Relaxed structures from a DFT study of gaseous Mo(NtBu)(OH); name: (tert-butylimido)(hydroxo)molybdenum

They can include metastable forms and fragments. An ion may have rearranged or come apart. Learned potentials proposed many of the starting structures.

The neutral form of Mo(NtBu)(OH) (4 C, 10 H, 1 Mo, 1 N and 1 O atoms, quartet), relaxed in ωB97X-D3(BJ):
17
pbc="F F F"
Mo -0.43 -2.478 0.961
C 1.566 0.676 -0.125
C 0.052 0.499 0.06
C -0.666 0.553 -1.295
C -0.502 1.575 1.005
N -0.185 -0.795 0.662
H 1.965 -0.107 -0.788
H 2.082 0.604 0.845
H 1.791 1.659 -0.57
H -1.747 0.394 -1.163
H -0.513 1.532 -1.779
H -0.279 -0.23 -1.965
H -0.005 1.517 1.985
H -1.583 1.43 1.158
H -0.339 2.581 0.586
O -0.599 -4.335 0.515
H -0.607 -5.075 -0.091

The cation of Mo(NtBu)(OH) (4 C, 10 H, 1 Mo, 1 N and 1 O atoms, charge +1, triplet), relaxed in ωB97X-D3(BJ):
17
pbc="F F F"
Mo -0.577 -2.13 1.749
C 1.402 0.346 -0.381
C -0.081 0.415 0.001
C -0.993 0.273 -1.223
C -0.403 1.678 0.809
N -0.353 -0.731 0.871
H 1.626 -0.581 -0.929
H 2.044 0.402 0.511
H 1.644 1.198 -1.033
H -2.054 0.282 -0.931
H -0.816 1.121 -1.901
H -0.778 -0.657 -1.771
H 0.231 1.747 1.705
H -1.461 1.696 1.111
H -0.211 2.562 0.183
O 0.142 -3.645 0.992
H 0.64 -3.976 0.235

The anion of Mo(NtBu)(OH) (4 C, 10 H, 1 Mo, 1 N and 1 O atoms, charge -1, triplet), relaxed in ωB97X-D3(BJ):
17
pbc="F F F"
Mo -1.091 -2.326 0.811
C 1.558 0.219 -0.318
C 0.077 0.498 -0.013
C -0.641 0.96 -1.292
C -0.037 1.583 1.07
N -0.547 -0.704 0.468
H 1.637 -0.575 -1.077
H 2.063 -0.139 0.593
H 2.076 1.124 -0.686
H -1.708 1.132 -1.077
H -0.199 1.89 -1.694
H -0.578 0.17 -2.057
H 0.457 1.24 1.993
H -1.098 1.764 1.305
H 0.426 2.533 0.746
O -1.328 -4.267 0.802
H -1.066 -5.103 0.425
